Relaxed crystal structures

PtZn (Pm-3m), relaxed in r2SCAN:
{"group": "Pm-3m", "cell": {"a": 3.046}, "sites": [["Zn", "1a", 0, 0, 0], ["Pt", "1b", 0.5, 0.5, 0.5]]}
